Relaxed structures from a DFT study of Ir on W's site at the coherent twin boundary on (112) in W (Im-3m)

They can include metastable forms and reference structures, such as a clean host or a free molecule. Learned potentials proposed many of the starting structures, and made any amorphous part.

A guest at one site (IrW167), relaxed in r2SCAN with the slip held:
168
Lattice="0 -8.9631 0 8.2331 4.4815 0 0 0 36.4246" pbc="T T T"
W 0.913 -6.722 1.215
W 3.657 -6.722 1.217
W 0.913 -2.241 1.215
W 3.657 -2.241 1.215
W 6.404 -2.241 1.218
W 6.403 2.241 1.217
W 0.003 -4.481 2.512
W 2.747 -4.482 2.511
W 5.488 -4.482 2.512
W 0.003 0 2.512
W 2.747 0 2.511
W 5.488 0.001 2.512
W 1.834 -6.722 3.815
W 1.836 -2.241 3.807
W 4.581 -2.241 3.805
W 7.318 -2.241 3.799
W 4.579 2.241 3.815
W 7.324 2.241 3.808
W 0.924 -4.485 5.097
W 3.669 -4.483 5.097
W 6.419 -4.478 5.096
W 0.924 0.004 5.097
W 3.669 0.001 5.097
W 6.419 -0.004 5.096
W 0.013 -6.722 6.399
W 2.742 -6.722 6.401
W 0.007 -2.241 6.396
W 2.747 -2.241 6.382
W 5.495 -2.241 6.4
W 5.501 2.241 6.4
W 1.841 -4.489 7.666
W 4.579 -4.485 7.651
W 7.335 -4.474 7.669
W 1.841 0.007 7.666
W 4.579 0.004 7.651
W 7.335 -0.008 7.669
Ir 0.85 -6.722 9.022
W 3.679 -6.722 9.022
W 0.92 -2.241 9.022
W 3.648 -2.241 9.022
W 6.331 -2.241 9.022
W 6.401 2.241 9.022
W 1.841 -4.489 10.379
W 4.579 -4.485 10.393
W 7.335 -4.474 10.376
W 1.841 0.007 10.379
W 4.579 0.004 10.393
W 7.335 -0.008 10.376
W 0.013 -6.722 11.646
W 2.742 -6.722 11.643
W 0.007 -2.241 11.649
W 5.495 -2.241 11.645
W 5.501 2.241 11.645
W 2.747 -2.241 11.662
W 0.924 -4.485 12.948
W 3.669 -4.483 12.947
W 6.419 -4.478 12.949
W 0.924 0.004 12.948
W 3.669 0.001 12.947
W 6.419 -0.004 12.949
W 1.834 -6.722 14.23
W 1.836 -2.241 14.238
W 4.581 -2.241 14.24
W 7.318 -2.241 14.246
W 4.579 2.241 14.23
W 7.324 2.241 14.237
W 0.003 -4.481 15.533
W 2.747 -4.482 15.534
W 5.488 -4.482 15.533
W 0.003 0 15.533
W 2.747 0 15.534
W 5.488 0.001 15.533
W 0.913 -6.722 16.83
W 3.657 -6.722 16.827
W 0.913 -2.241 16.829
W 3.657 -2.241 16.83
W 6.404 -2.241 16.827
W 6.403 2.241 16.827
W 1.826 -4.482 18.123
W 4.573 -4.481 18.123
W 7.315 -4.482 18.124
W 1.826 0 18.123
W 4.573 -0.001 18.123
W 7.315 0.001 18.124
W 2.741 -6.722 19.419
W 2.74 -2.241 19.419
W 5.484 -2.241 19.419
W 8.229 -2.241 19.418
W 5.484 2.241 19.418
W 8.229 2.241 19.419
W 0.909 -4.482 20.714
W 3.653 -4.482 20.715
W 6.398 -4.482 20.714
W 0.909 0 20.714
W 3.653 0 20.715
W 6.398 0 20.714
W 1.821 -6.722 22.011
W 1.821 -2.241 22.012
W 4.566 -2.241 22.011
W 7.31 -2.241 22.012
W 4.566 2.241 22.012
W 7.31 2.241 22.011
W 2.733 -4.481 23.299
W 5.477 -4.481 23.299
W 8.222 -4.482 23.299
W 2.733 0 23.299
W 5.477 0 23.299
W 8.222 0 23.299
W 0.917 -6.722 24.599
W 3.661 -6.722 24.599
W 0.917 -2.241 24.599
W 3.661 -2.241 24.599
W 6.405 -2.241 24.599
W 6.406 2.241 24.6
W 1.827 -4.481 25.864
W 4.571 -4.482 25.863
W 7.316 -4.481 25.864
W 1.827 0 25.864
W 4.571 0 25.863
W 7.316 0 25.864
W 0.021 -6.722 27.235
W 2.765 -6.722 27.235
W 0.021 -2.241 27.235
W 2.766 -2.241 27.235
W 5.51 -2.241 27.235
W 5.51 2.241 27.235
W 1.827 -4.481 28.606
W 4.571 -4.482 28.606
W 7.316 -4.481 28.606
W 1.827 0 28.606
W 4.571 0 28.606
W 7.316 0 28.606
W 0.917 -6.722 29.87
W 3.661 -6.722 29.87
W 0.917 -2.241 29.87
W 3.661 -2.241 29.87
W 6.405 -2.241 29.87
W 6.406 2.241 29.869
W 2.733 -4.481 31.17
W 5.477 -4.481 31.17
W 8.222 -4.482 31.17
W 2.733 0 31.17
W 5.477 0 31.17
W 8.222 0 31.17
W 1.821 -6.722 32.458
W 1.821 -2.241 32.458
W 4.566 -2.241 32.458
W 7.31 -2.241 32.458
W 4.566 2.241 32.458
W 7.31 2.241 32.458
W 0.909 -4.482 33.755
W 3.653 -4.482 33.755
W 6.398 -4.482 33.755
W 0.909 0 33.755
W 3.653 0 33.755
W 6.398 0 33.755
W 2.741 -6.722 35.051
W 2.74 -2.241 35.05
W 5.484 -2.241 35.05
W 8.229 -2.241 35.051
W 5.484 2.241 35.051
W 8.229 2.241 35.05
W 1.826 -4.482 36.346
W 4.573 -4.481 36.347
W 7.315 -4.482 36.345
W 1.826 0 36.346
W 4.573 -0.001 36.347
W 7.315 0.001 36.345

A guest at one site (IrW167), relaxed in r2SCAN with the slip held:
168
Lattice="0 -8.9631 0 8.2331 4.4815 0 0 0 36.4246" pbc="T T T"
W 0.913 -6.721 1.216
W 3.656 -6.723 1.218
W 0.913 -2.242 1.216
W 3.656 -2.24 1.218
W 6.4 -2.242 1.217
W 6.4 2.242 1.217
W 0.001 -4.482 2.512
W 2.747 -4.482 2.511
W 5.493 -4.482 2.51
W -0.001 0 2.507
W 2.749 0 2.513
W 5.487 0 2.521
W 1.837 -6.726 3.811
W 1.837 -2.238 3.811
W 4.586 -2.239 3.812
W 7.327 -2.239 3.809
W 4.586 2.239 3.812
W 7.327 2.239 3.809
W 0.933 -4.482 5.096
W 3.683 -4.482 5.08
W 6.424 -4.482 5.104
W 0.923 0 5.068
W 3.661 0 5.11
W 6.433 0 5.105
W 0.028 -6.752 6.409
W 2.766 -6.704 6.39
W 2.766 -2.259 6.39
W 0.028 -2.211 6.409
W 5.502 -2.237 6.394
W 5.502 2.237 6.394
W 1.847 -4.482 7.641
Ir 1.898 0 7.599
W 4.587 -4.482 7.67
W 7.32 -4.482 7.675
W 4.627 0 7.659
W 7.355 0 7.668
W 3.638 -6.76 8.995
W 0.878 -6.717 9.039
W 0.878 -2.246 9.039
W 3.638 -2.203 8.995
W 6.392 -2.243 9.029
W 6.392 2.243 9.029
W 1.818 0 10.317
W 1.834 -4.482 10.374
W 4.56 -4.482 10.385
W 7.314 -4.482 10.407
W 4.592 0 10.397
W 7.312 0 10.396
W 0 -6.723 11.644
W 2.739 -6.734 11.645
W 0 -2.24 11.644
W 2.739 -2.229 11.645
W 5.478 -2.242 11.656
W 5.478 2.242 11.656
W 0.923 -4.482 12.947
W 3.659 -4.482 12.949
W 0.917 0 12.949
W 3.653 0 12.94
W 6.405 -4.482 12.954
W 6.41 0 12.955
W 1.83 -6.723 14.235
W 1.83 -2.24 14.235
W 4.575 -2.241 14.238
W 7.319 -2.238 14.239
W 4.575 2.241 14.238
W 7.319 2.238 14.239
W 0.001 -4.482 15.534
W 2.744 -4.482 15.532
W 5.488 -4.482 15.535
W 0.001 0 15.531
W 2.745 0 15.533
W 5.486 0 15.533
W 0.915 -6.722 16.828
W 3.658 -6.722 16.829
W 0.915 -2.241 16.828
W 3.658 -2.241 16.829
W 6.403 -2.241 16.829
W 6.403 2.241 16.829
W 1.829 -4.482 18.125
W 4.573 -4.482 18.123
W 7.318 -4.482 18.124
W 1.829 0 18.123
W 4.574 0 18.124
W 7.318 0 18.123
W 0 -6.723 19.42
W 2.745 -6.723 19.419
W 0 -2.24 19.42
W 2.745 -2.24 19.419
W 5.489 -2.24 19.42
W 5.489 2.24 19.42
W 0.914 -4.482 20.715
W 3.658 -4.482 20.716
W 6.403 -4.482 20.715
W 0.914 0 20.716
W 3.658 0 20.715
W 6.403 0 20.716
W 1.827 -6.722 22.012
W 1.827 -2.241 22.012
W 4.572 -2.241 22.012
W 7.316 -2.241 22.012
W 4.572 2.241 22.012
W 7.316 2.241 22.012
W 2.74 -4.482 23.299
W 5.484 -4.482 23.299
W 8.229 -4.482 23.299
W 2.74 0 23.3
W 5.484 0 23.299
W 8.229 0 23.3
W 0.923 -6.722 24.6
W 3.668 -6.722 24.6
W 0.923 -2.241 24.6
W 3.668 -2.241 24.6
W 6.412 -2.241 24.6
W 6.412 2.241 24.6
W 1.834 -4.482 25.865
W 4.579 -4.482 25.865
W 7.323 -4.482 25.864
W 1.833 0 25.865
W 4.579 0 25.865
W 7.323 0 25.865
W 0.023 -6.723 27.235
W 2.767 -6.722 27.235
W 0.023 -2.24 27.235
W 2.767 -2.241 27.235
W 5.512 -2.241 27.235
W 5.512 2.241 27.235
W 1.82 -4.482 28.607
W 4.564 -4.482 28.606
W 7.309 -4.482 28.606
W 1.821 0 28.607
W 4.563 0 28.607
W 7.308 0 28.606
W 0.91 -6.722 29.87
W 3.655 -6.722 29.87
W 0.91 -2.241 29.87
W 3.655 -2.241 29.87
W 6.398 -2.24 29.87
W 6.398 2.24 29.87
W 2.725 -4.482 31.171
W 5.471 -4.482 31.17
W 8.214 -4.482 31.17
W 2.725 0 31.171
W 5.47 0 31.171
W 8.214 0 31.171
W 1.814 -6.722 32.458
W 1.814 -2.241 32.458
W 4.558 -2.241 32.458
W 7.303 -2.241 32.459
W 4.558 2.241 32.458
W 7.303 2.241 32.459
W 0.902 -4.482 33.756
W 3.647 -4.482 33.755
W 6.391 -4.482 33.756
W 0.903 0 33.757
W 3.647 0 33.755
W 6.391 0 33.755
W 8.222 -2.241 35.049
W 8.222 2.241 35.049
W 2.735 -6.722 35.051
W 2.735 -2.241 35.051
W 5.48 -2.241 35.052
W 5.48 2.241 35.052
W 1.823 -4.482 36.344
W 4.566 -4.482 36.346
W 7.312 -4.482 36.346
W 1.823 0 36.345
W 4.568 0 36.347
W 7.311 0 36.348

A guest at one site (IrW167), relaxed in r2SCAN with the slip held:
168
Lattice="0 -8.9631 0 8.2331 4.4815 0 0 0 36.4246" pbc="T T T"
W 0.916 -6.722 1.217
W 3.654 -6.722 1.224
W 0.915 -2.241 1.214
W 3.661 -2.241 1.212
W 6.401 -2.241 1.213
W 6.404 2.241 1.214
W 0.004 -4.484 2.512
W 2.751 -4.484 2.512
W 5.493 -4.482 2.509
W 0.004 0.003 2.512
W 2.751 0.003 2.512
W 5.493 0.001 2.509
W 1.818 -6.722 3.83
W 1.845 -2.241 3.797
W 4.587 -2.241 3.809
W 7.32 -2.241 3.786
W 4.596 2.241 3.814
W 7.327 2.241 3.805
W 0.937 -4.456 5.081
W 3.675 -4.489 5.091
W 6.439 -4.458 5.103
W 0.937 -0.025 5.081
W 3.675 0.007 5.091
W 6.439 -0.024 5.103
Ir 0.044 -6.722 6.409
W 2.775 -6.722 6.384
W 2.738 -2.241 6.396
W 5.471 -2.241 6.387
W 5.507 2.241 6.396
W 8.231 2.241 6.389
W 1.813 -4.503 7.632
W 4.585 -4.479 7.649
W 1.813 0.022 7.632
W 4.585 -0.002 7.649
W 7.315 -4.49 7.671
W 7.315 0.008 7.671
W 3.645 -6.722 9.014
W 0.895 -2.241 9.012
W 3.633 -2.241 9.012
W 6.398 -2.241 9.002
W 6.38 2.241 9.032
W 0.913 -6.722 9.053
W 1.832 -4.49 10.374
W 4.574 -4.479 10.386
W 7.313 -4.486 10.384
W 1.832 0.008 10.374
W 4.574 -0.002 10.386
W 7.313 0.005 10.384
W 5.488 -2.241 11.649
W 8.23 -2.241 11.642
W 2.746 -6.722 11.659
W 0.001 -2.241 11.65
W 2.741 -2.241 11.651
W 5.484 2.241 11.658
W 3.666 -4.48 12.948
W 3.666 -0.002 12.948
W 0.922 -4.481 12.95
W 6.412 -4.48 12.951
W 0.922 0 12.95
W 6.412 -0.001 12.951
W 1.834 -6.722 14.236
W 1.836 -2.241 14.238
W 4.579 -2.241 14.238
W 7.323 -2.241 14.24
W 4.581 2.241 14.242
W 7.325 2.241 14.239
W 0.003 -4.482 15.534
W 2.747 -4.481 15.534
W 5.491 -4.482 15.533
W 0.003 0 15.534
W 2.747 -0.001 15.534
W 5.491 0 15.533
W 0.917 -6.722 16.83
W 3.66 -6.722 16.83
W 0.916 -2.241 16.83
W 3.661 -2.241 16.83
W 6.404 -2.241 16.83
W 6.406 2.241 16.831
W 1.83 -4.482 18.125
W 4.574 -4.482 18.125
W 7.318 -4.481 18.125
W 1.83 0 18.125
W 4.574 0 18.125
W 7.318 0 18.125
W -0.001 -6.722 19.421
W 2.744 -6.722 19.42
W -0.001 -2.241 19.421
W 2.744 -2.241 19.42
W 5.488 -2.241 19.421
W 5.488 2.241 19.421
W 0.912 -4.481 20.716
W 3.657 -4.482 20.716
W 6.401 -4.481 20.716
W 0.912 0 20.716
W 3.657 0 20.716
W 6.401 0 20.716
W 1.825 -6.722 22.013
W 1.825 -2.241 22.013
W 4.569 -2.241 22.012
W 7.314 -2.241 22.013
W 4.569 2.241 22.012
W 7.313 2.241 22.013
W 2.736 -4.481 23.3
W 5.481 -4.481 23.3
W 8.225 -4.482 23.3
W 2.736 0 23.3
W 5.481 0 23.3
W 8.225 0 23.3
W 0.918 -6.722 24.601
W 3.663 -6.722 24.601
W 0.918 -2.241 24.601
W 3.663 -2.241 24.601
W 6.407 -2.241 24.601
W 6.407 2.241 24.601
W 1.828 -4.481 25.865
W 4.572 -4.482 25.866
W 7.316 -4.481 25.865
W 1.828 0 25.865
W 4.572 0 25.866
W 7.316 0 25.865
W 0.015 -6.722 27.235
W 2.759 -6.722 27.236
W 0.015 -2.241 27.236
W 2.759 -2.241 27.236
W 5.504 -2.241 27.236
W 5.504 2.241 27.235
W 1.821 -4.481 28.607
W 4.565 -4.482 28.606
W 7.31 -4.482 28.607
W 1.821 0 28.607
W 4.565 0 28.606
W 7.31 0 28.607
W 0.913 -6.722 29.871
W 3.657 -6.722 29.87
W 0.913 -2.241 29.871
W 3.657 -2.241 29.871
W 6.401 -2.241 29.87
W 6.401 2.241 29.871
W 2.73 -4.482 31.171
W 5.475 -4.482 31.171
W 8.219 -4.481 31.171
W 2.73 0 31.171
W 5.475 0 31.171
W 8.219 0 31.171
W 1.82 -6.722 32.458
W 1.819 -2.241 32.458
W 4.564 -2.241 32.459
W 7.309 -2.241 32.459
W 4.563 2.241 32.459
W 7.308 2.241 32.459
W 0.909 -4.481 33.756
W 3.653 -4.481 33.756
W 6.396 -4.482 33.754
W 0.909 0 33.756
W 3.653 -0.001 33.756
W 6.396 0.001 33.754
W 8.23 2.241 35.048
W 2.741 -6.722 35.052
W 2.74 -2.241 35.051
W 5.487 -2.241 35.05
W 8.228 -2.241 35.05
W 5.485 2.241 35.053
W 1.829 -4.482 36.345
W 4.573 -4.48 36.345
W 7.318 -4.483 36.345
W 1.829 0 36.345
W 4.573 -0.001 36.345
W 7.318 0.001 36.345

A guest at one site (IrW167), relaxed in r2SCAN with the slip held:
168
Lattice="0 -8.9631 0 8.2331 4.4815 0 0 0 36.4246" pbc="T T T"
Ir 0.915 -6.722 1.211
W 3.688 -6.722 1.212
W 0.916 -2.241 1.211
W 3.656 -2.241 1.212
W 6.378 -2.241 1.211
W 6.411 2.241 1.211
W 2.727 -4.507 2.49
W 5.496 -4.479 2.503
W 2.727 0.025 2.49
W 5.496 -0.002 2.503
W 8.228 0.02 2.518
W 8.228 4.461 2.518
W 1.843 -6.722 3.825
W 1.837 -2.241 3.8
W 4.567 -2.241 3.788
W 7.344 -2.241 3.772
W 4.575 2.241 3.798
W 7.32 2.241 3.808
W 0.924 -4.483 5.082
W 3.669 -4.479 5.085
W 6.411 -4.479 5.084
W 0.924 0.002 5.082
W 3.669 -0.002 5.085
W 6.411 -0.002 5.084
W 2.744 -6.722 6.392
W 0 -2.241 6.386
W 2.743 -2.241 6.384
W 5.496 -2.241 6.373
W 8.229 -2.241 6.384
W 5.485 2.241 6.386
W 1.833 -4.481 7.648
W 4.577 -4.481 7.649
W 7.323 -4.482 7.649
W 1.833 -0.001 7.648
W 4.577 -0.001 7.649
W 7.323 0 7.649
W 0.9 -6.722 9.02
W 3.643 -6.722 9.014
W 0.902 -2.241 9.022
W 3.646 -2.241 9.016
W 6.39 -2.241 9.017
W 6.392 2.241 9.018
W 1.836 -4.481 10.388
W 4.581 -4.481 10.387
W 7.324 -4.481 10.389
W 1.836 -0.001 10.388
W 4.581 0 10.387
W 7.324 -0.001 10.389
W -0.001 -6.722 11.654
W 2.744 -6.722 11.653
W 2.744 -2.241 11.654
W 5.488 -2.241 11.653
W 5.488 2.241 11.652
W 8.232 2.241 11.653
W 0.925 -4.482 12.953
W 3.67 -4.482 12.953
W 6.414 -4.482 12.953
W 0.925 0 12.953
W 3.67 0 12.953
W 6.414 0 12.953
W 1.836 -6.722 14.241
W 1.836 -2.241 14.241
W 4.581 -2.241 14.241
W 7.325 -2.241 14.241
W 4.58 2.241 14.24
W 7.325 2.241 14.241
W 0.003 -4.482 15.537
W 2.748 -4.482 15.537
W 5.492 -4.481 15.537
W 0.003 0 15.537
W 2.748 0 15.537
W 5.492 0 15.537
W 0.916 -6.722 16.832
W 3.66 -6.722 16.832
W 0.916 -2.241 16.832
W 3.66 -2.241 16.833
W 6.404 -2.241 16.833
W 6.404 2.241 16.832
W 1.829 -4.481 18.128
W 4.573 -4.482 18.128
W 7.318 -4.482 18.127
W 1.829 0 18.128
W 4.573 0 18.128
W 7.318 0 18.127
W 2.743 -6.722 19.423
W 2.743 -2.241 19.423
W 5.487 -2.241 19.423
W 8.231 -2.241 19.423
W 5.487 2.241 19.423
W 8.231 2.241 19.423
W 0.911 -4.481 20.719
W 3.655 -4.481 20.719
W 6.399 -4.482 20.719
W 0.911 0 20.719
W 3.655 0 20.719
W 6.399 0 20.719
W 1.823 -6.722 22.015
W 1.823 -2.241 22.015
W 4.567 -2.241 22.015
W 7.311 -2.241 22.015
W 4.567 2.241 22.015
W 7.311 2.241 22.015
W 2.734 -4.482 23.302
W 5.478 -4.482 23.302
W 8.223 -4.481 23.302
W 2.734 0 23.302
W 5.478 0 23.302
W 8.223 0 23.302
W 0.916 -6.722 24.603
W 3.66 -6.722 24.603
W 0.916 -2.241 24.602
W 3.661 -2.241 24.603
W 6.405 -2.241 24.602
W 6.405 2.241 24.602
W 1.825 -4.482 25.868
W 4.57 -4.482 25.867
W 7.314 -4.481 25.867
W 1.825 0 25.868
W 4.57 0 25.867
W 7.314 0 25.867
W 0.014 -6.722 27.239
W 2.759 -6.722 27.238
W 0.013 -2.241 27.237
W 2.758 -2.241 27.238
W 5.501 -2.241 27.238
W 5.502 2.241 27.237
W 1.823 -4.481 28.609
W 4.567 -4.481 28.609
W 7.311 -4.483 28.606
W 1.823 -0.001 28.609
W 4.567 -0.001 28.609
W 7.311 0.001 28.606
W 0.915 -6.722 29.872
W 3.66 -6.722 29.873
W 0.915 -2.241 29.871
W 3.658 -2.241 29.872
W 6.405 -2.241 29.873
W 6.404 2.241 29.875
W 2.734 -4.482 31.173
W 5.478 -4.481 31.172
W 8.224 -4.482 31.172
W 2.734 0 31.173
W 5.478 -0.001 31.172
W 8.224 0.001 31.172
W 1.824 -6.722 32.461
W 1.823 -2.241 32.458
W 4.569 -2.241 32.458
W 7.31 -2.241 32.454
W 4.561 2.241 32.47
W 7.312 2.241 32.46
W 0.912 -4.484 33.758
W 3.659 -4.484 33.757
W 6.401 -4.483 33.756
W 0.912 0.002 33.758
W 3.659 0.003 33.757
W 6.401 0.002 33.756
W 0 -2.241 35.05
W 2.748 -2.241 35.04
W 8.227 -2.241 35.025
W 2.724 -6.722 35.077
W 5.493 -2.241 35.052
W 5.502 2.241 35.06
W 1.841 -4.46 36.331
W 4.571 -4.485 36.343
W 1.841 -0.022 36.331
W 4.571 0.003 36.343
W 7.341 -4.457 36.357
W 7.341 -0.025 36.357

A guest at one site (IrW167), relaxed in r2SCAN with the slip held:
168
Lattice="0 -8.9631 0 8.2331 4.4815 0 0 0 36.4246" pbc="T T T"
W 0.905 -6.701 1.221
W 3.638 -6.747 1.194
W 0.905 -2.262 1.221
W 3.638 -2.216 1.194
W 6.408 -2.244 1.209
W 6.408 2.244 1.209
W 2.747 -4.482 2.503
W 5.478 -4.482 2.492
W 0.022 0 2.474
W 2.752 0 2.528
W 5.486 0 2.501
W 8.231 0 2.512
W 1.836 -6.725 3.796
W 1.836 -2.238 3.796
W 4.579 -2.242 3.798
W 7.322 -2.243 3.797
W 4.579 2.242 3.798
W 7.322 2.243 3.797
W 0.925 -4.482 5.085
W 3.669 -4.482 5.085
W 6.42 -4.482 5.075
W 0.923 0 5.084
W 3.671 0 5.091
W 6.411 0 5.087
W 2.742 -6.722 6.384
W 2.742 -2.241 6.384
W 5.488 -2.24 6.386
W 8.231 -2.241 6.383
W 5.488 2.24 6.386
W 8.231 2.241 6.383
W 4.578 -4.482 7.646
W 7.322 -4.482 7.647
W 1.832 0 7.649
W 4.578 0 7.65
W 7.327 0 7.648
W 1.836 -4.482 7.651
W 0.902 -6.722 9.018
W 3.647 -6.722 9.02
W 0.902 -2.241 9.018
W 3.647 -2.241 9.02
W 6.39 -2.24 9.017
W 6.39 2.24 9.017
W 1.835 -4.482 10.39
W 4.581 -4.482 10.388
W 7.325 -4.482 10.388
W 1.837 0 10.389
W 4.581 0 10.39
W 7.324 0 10.388
W 0 -6.722 11.653
W 2.744 -6.722 11.654
W 0 -2.241 11.653
W 2.744 -2.241 11.654
W 5.489 -2.241 11.654
W 5.489 2.241 11.654
W 0.926 -4.482 12.954
W 3.67 -4.482 12.954
W 6.415 -4.482 12.954
W 0.926 0 12.954
W 3.67 0 12.954
W 6.415 0 12.954
W 1.837 -6.722 14.241
W 1.837 -2.241 14.241
W 4.581 -2.241 14.241
W 7.325 -2.241 14.241
W 4.581 2.241 14.241
W 7.325 2.241 14.241
W 0.004 -4.482 15.538
W 2.748 -4.482 15.538
W 5.493 -4.482 15.538
W 0.004 0 15.538
W 2.748 0 15.538
W 5.493 0 15.538
W 0.916 -6.722 16.833
W 3.661 -6.722 16.833
W 0.916 -2.241 16.833
W 3.661 -2.241 16.833
W 6.405 -2.241 16.833
W 6.405 2.241 16.833
W 1.83 -4.482 18.128
W 4.574 -4.482 18.128
W 7.318 -4.482 18.128
W 1.83 0 18.128
W 4.574 0 18.128
W 7.318 0 18.129
W 2.743 -6.722 19.424
W 2.743 -2.241 19.424
W 5.487 -2.241 19.424
W 8.231 -2.241 19.424
W 5.487 2.241 19.424
W 8.231 2.241 19.424
W 0.911 -4.482 20.719
W 3.655 -4.482 20.719
W 6.4 -4.482 20.719
W 0.911 0 20.719
W 3.655 0 20.719
W 6.399 0 20.719
W 1.822 -6.722 22.016
W 1.822 -2.241 22.016
W 4.567 -2.241 22.016
W 7.311 -2.241 22.016
W 4.567 2.241 22.016
W 7.311 2.241 22.016
W 2.733 -4.482 23.303
W 5.478 -4.482 23.302
W 8.222 -4.482 23.303
W 2.733 0 23.303
W 5.477 0 23.303
W 8.222 0 23.303
W 0.915 -6.722 24.603
W 3.659 -6.722 24.604
W 0.915 -2.241 24.603
W 3.659 -2.241 24.604
W 6.404 -2.24 24.603
W 6.404 2.24 24.603
W 1.824 -4.482 25.867
W 4.568 -4.482 25.869
W 7.312 -4.482 25.867
W 1.822 0 25.868
W 4.567 0 25.869
W 7.311 0 25.869
W 0.013 -6.722 27.237
W 2.757 -6.722 27.239
W 0.013 -2.241 27.237
W 2.757 -2.241 27.239
W 5.503 -2.241 27.24
W 5.503 2.241 27.24
W 1.823 -4.482 28.606
W 4.565 -4.482 28.609
W 7.314 -4.482 28.607
W 1.827 0 28.608
W 4.57 0 28.61
W 7.314 0 28.611
W 0.918 -6.722 29.873
W 3.661 -6.722 29.874
W 0.918 -2.241 29.873
W 3.661 -2.241 29.874
W 6.404 -2.242 29.871
W 6.404 2.242 29.871
W 2.734 -4.482 31.172
W 5.481 -4.482 31.17
W 8.221 -4.482 31.166
W 2.737 0 31.173
W 5.473 0 31.182
W 8.223 0 31.172
W 1.823 -6.725 32.461
W 1.823 -2.238 32.461
W 4.571 -2.238 32.46
W 7.313 -2.24 32.459
W 4.571 2.238 32.46
W 7.313 2.24 32.459
W 3.661 -4.482 33.745
W 0.907 0 33.729
W 0.912 -4.482 33.754
W 6.406 -4.482 33.756
W 3.637 0 33.783
W 6.414 0 33.765
W 2.754 -6.701 35.036
W 2.754 -2.262 35.036
W 5.485 -2.238 35.048
W 5.485 2.238 35.048
W 0.021 -6.747 35.063
W 0.021 -2.216 35.063
W 1.83 -4.482 36.341
W 4.568 -4.482 36.341
W 7.291 -4.482 36.341
Ir 1.83 0 36.341
W 4.601 0 36.341
W 7.324 0 36.341
